Relaxed surfaces of Si4N4O (Pmc21)

Miller indices refer to the conventional cell with roughly a = 8.1 Å, b = 5.5 Å, c = 4.9 Å. A slab's termination, or an adsorbate's site, needn't be the most stable one. Unless it was free, the lattice is the bulk crystal's, which may come from another functional.

A (100) slab (16 N, 4 O and 16 Si atoms), relaxed in r2SCAN:
36
Lattice="4.8861 0 0 0 5.5591 0 0 0 27.6483" pbc="T T F"
Si 3.529 1.981 6.833
Si 1.086 3.578 6.833
N 1.868 2.09 7.334
N 4.311 3.469 7.334
N 4.294 0.684 7.72
N 1.851 4.875 7.72
Si 1.073 0.805 8.15
Si 3.516 4.754 8.15
O 1.233 1.033 9.747
O 3.676 4.526 9.747
Si 1.056 0.815 11.343
Si 3.499 4.744 11.343
N 4.283 0.668 11.782
N 1.84 4.891 11.782
N 1.835 2.107 12.163
N 4.278 3.452 12.163
Si 3.502 1.962 12.633
Si 1.058 3.597 12.633
Si 3.502 1.962 15.015
Si 1.058 3.597 15.015
N 1.835 2.107 15.485
N 4.278 3.452 15.485
N 4.283 0.668 15.867
N 1.84 4.891 15.867
Si 1.056 0.815 16.305
Si 3.499 4.744 16.305
O 1.233 1.033 17.901
O 3.676 4.526 17.901
Si 1.073 0.805 19.498
Si 3.516 4.754 19.498
N 4.294 0.684 19.928
N 1.851 4.875 19.928
N 1.868 2.09 20.314
N 4.311 3.469 20.314
Si 3.529 1.981 20.815
Si 1.086 3.578 20.815

A (110) slab (24 N, 6 O and 24 Si atoms), relaxed in r2SCAN:
54
Lattice="4.8861 0 0 0 9.8698 0 0 0 26.294" pbc="T T F"
N 1.822 1.193 6.941
N 1.861 5.883 7.057
Si 3.319 0.849 7.379
Si 3.384 5.475 7.421
O 3.89 9.255 7.627
N 4.3 2.062 7.999
N 4.312 6.7 8.146
Si 1.093 1.767 8.324
Si 1.115 6.408 8.457
Si 3.504 3.46 8.609
Si 3.53 8.097 8.755
N 1.842 3.208 8.958
N 1.855 7.894 9.075
O 1.182 0.674 9.549
Si 1.075 4.476 9.901
N 4.287 3.981 10.054
Si 1.068 9.034 10.122
N 4.292 8.563 10.231
N 1.849 4.453 11.467
Si 3.506 4.003 11.592
N 1.844 9.02 11.655
Si 3.515 8.573 11.789
O 3.697 2.542 12.267
N 4.294 5.183 12.584
N 4.291 9.81 12.743
Si 1.071 4.915 12.944
Si 1.072 9.506 13.14
Si 3.515 6.626 13.154
Si 3.514 1.347 13.35
N 1.848 6.322 13.551
N 1.85 1.079 13.71
O 1.254 3.72 14.027
Si 1.072 7.559 14.505
N 4.287 7.112 14.639
Si 1.063 2.26 14.702
N 4.292 1.81 14.827
N 1.848 7.569 16.063
N 1.844 2.281 16.24
Si 3.511 7.098 16.172
Si 3.518 1.786 16.393
O 3.625 5.588 16.745
N 4.299 8.238 17.219
N 4.285 3.054 17.336
Si 1.087 8.035 17.539
Si 1.061 2.802 17.685
Si 3.558 9.724 17.837
Si 3.536 4.495 17.97
N 1.869 9.432 18.148
N 1.857 4.201 18.295
O 1.447 6.877 18.667
Si 0.941 0.787 18.873
Si 0.876 5.414 18.915
N 4.304 0.379 19.237
N 4.265 5.069 19.353

A (310) slab (40 N, 10 O and 40 Si atoms), relaxed in r2SCAN:
90
Lattice="4.8861 0 0 0 18.5645 0 0 0 27.7174" pbc="T T F"
Si 3.501 3.098 6.814
N 1.801 0.151 6.942
N 4.258 1.515 7.422
Si 3.304 0.157 7.5
N 1.826 2.918 7.625
Si 1.036 1.337 7.805
N 4.254 4.185 8.289
Si 1.008 4.114 8.373
O 3.873 17.571 8.464
N 1.83 5.242 9.318
O 1.17 1.074 9.453
Si 3.505 4.924 9.613
N 1.867 14.339 9.679
N 4.282 6.475 9.921
Si 3.529 17.123 10.005
N 1.83 7.938 10.157
Si 3.47 7.898 10.248
Si 1.114 9.759 10.159
Si 3.393 14.174 10.19
N 4.313 15.605 10.2
Si 1.069 6.425 10.358
N 1.856 17.103 10.402
Si 1.118 15.51 10.603
Si 1.067 0.057 10.711
N 4.303 9.213 10.756
O 3.695 4.05 10.954
N 4.295 18.259 11.067
N 1.858 10.271 11.773
O 1.249 5.919 11.877
N 1.848 0.802 12.064
Si 3.509 9.993 12.091
Si 3.536 12.992 12.221
Si 3.517 0.468 12.408
N 4.323 11.486 12.385
Si 3.522 3.532 12.494
N 4.299 2.016 12.643
N 1.87 12.964 12.655
Si 1.111 11.417 12.803
Si 1.091 14.537 12.809
N 1.857 3.481 12.923
Si 1.078 1.936 13.138
Si 1.074 4.993 13.212
N 4.31 14.177 13.215
O 3.745 9.008 13.362
N 4.303 4.676 13.529
N 1.86 15.3 14.188
O 1.302 10.968 14.355
N 1.867 5.799 14.503
Si 3.517 14.983 14.505
Si 3.521 18.04 14.579
N 4.3 16.495 14.794
Si 3.534 5.439 14.908
Si 3.554 8.559 14.914
N 4.313 7.012 15.062
N 1.855 17.96 15.074
Si 1.079 16.444 15.224
Si 1.073 0.943 15.309
N 1.88 8.49 15.332
Si 1.093 6.984 15.496
Si 1.066 9.983 15.626
N 4.291 0.609 15.653
O 3.692 14.057 15.84
N 4.301 9.705 15.945
N 1.852 1.717 16.651
O 1.252 15.926 16.763
Si 3.51 1.355 17.006
N 1.86 10.763 16.961
Si 3.561 4.466 17.115
N 4.299 2.873 17.316
Si 3.512 13.551 17.36
N 1.87 4.371 17.517
Si 0.95 5.802 17.527
Si 1.027 12.078 17.469
Si 3.557 10.216 17.559
N 4.273 12.038 17.56
Si 1.086 2.853 17.712
N 1.839 13.501 17.796
N 4.31 5.637 18.038
Si 1.062 15.052 18.104
O 3.613 0.338 18.264
N 4.273 14.734 18.399
O 1.43 2.405 19.254
Si 3.451 15.862 19.344
N 1.811 15.791 19.428
Si 3.479 0.074 19.913
N 4.269 17.058 20.092
Si 0.861 1.255 20.217
N 1.815 18.461 20.296
N 4.244 1.261 20.775
Si 1.058 16.878 20.903

A (210) slab (32 N, 8 O and 32 Si atoms), relaxed in r2SCAN:
72
Lattice="4.8861 0 0 0 13.7885 0 0 0 27.6431" pbc="T T F"
N 1.813 0.549 6.936
Si 3.518 3.479 7.352
Si 3.319 0.458 7.476
N 4.273 1.804 7.65
Si 1.051 1.567 7.995
N 1.845 3.148 8.118
O 3.881 12.929 8.208
N 1.858 9.5 8.841
N 4.271 4.266 8.986
Si 1.026 4.198 9.064
Si 3.392 9.27 9.3
O 1.176 0.991 9.566
N 4.31 10.675 9.557
Si 3.53 12.211 9.639
Si 1.114 10.514 9.942
N 1.856 12.111 10.024
N 1.852 5.142 10.191
Si 3.529 4.77 10.429
Si 1.067 13.551 10.61
N 4.295 13.125 10.894
N 4.289 6.217 11.011
Si 3.525 7.744 11.089
Si 1.069 6.111 11.428
N 1.855 7.631 11.504
O 3.704 3.63 11.563
Si 1.081 9.168 11.943
N 1.846 0.242 12.078
N 4.3 8.733 12.265
Si 3.516 13.644 12.354
O 1.265 5.334 12.83
N 4.296 1.335 12.867
Si 3.52 2.856 12.98
Si 1.077 1.17 13.335
N 1.854 2.73 13.398
N 1.857 9.653 13.432
Si 3.514 9.28 13.696
Si 1.071 4.167 13.947
N 4.3 3.795 14.211
N 4.297 10.718 14.245
Si 3.52 12.278 14.308
Si 1.077 10.592 14.663
O 3.708 8.114 14.813
N 1.853 12.113 14.777
Si 1.073 13.592 15.289
N 1.857 4.714 15.378
N 4.289 13.206 15.565
Si 3.524 4.28 15.7
N 4.298 5.817 16.14
O 1.261 9.817 16.08
Si 3.512 7.336 16.215
Si 1.082 5.704 16.555
N 1.846 7.231 16.632
N 1.852 0.323 16.749
Si 3.51 13.685 17.034
Si 1.086 8.677 17.214
N 4.295 8.305 17.452
N 4.299 1.337 17.619
Si 3.558 2.934 17.701
Si 1.087 1.237 18.004
N 1.867 2.772 18.086
O 3.619 12.456 18.077
Si 0.949 4.177 18.343
Si 3.469 9.25 18.579
N 1.828 9.181 18.657
N 4.301 3.948 18.802
O 1.438 0.518 19.435
N 4.288 10.3 19.525
Si 3.494 11.881 19.648
N 1.83 11.643 19.993
Si 0.876 12.989 20.167
Si 1.075 9.969 20.291
N 4.256 12.899 20.707
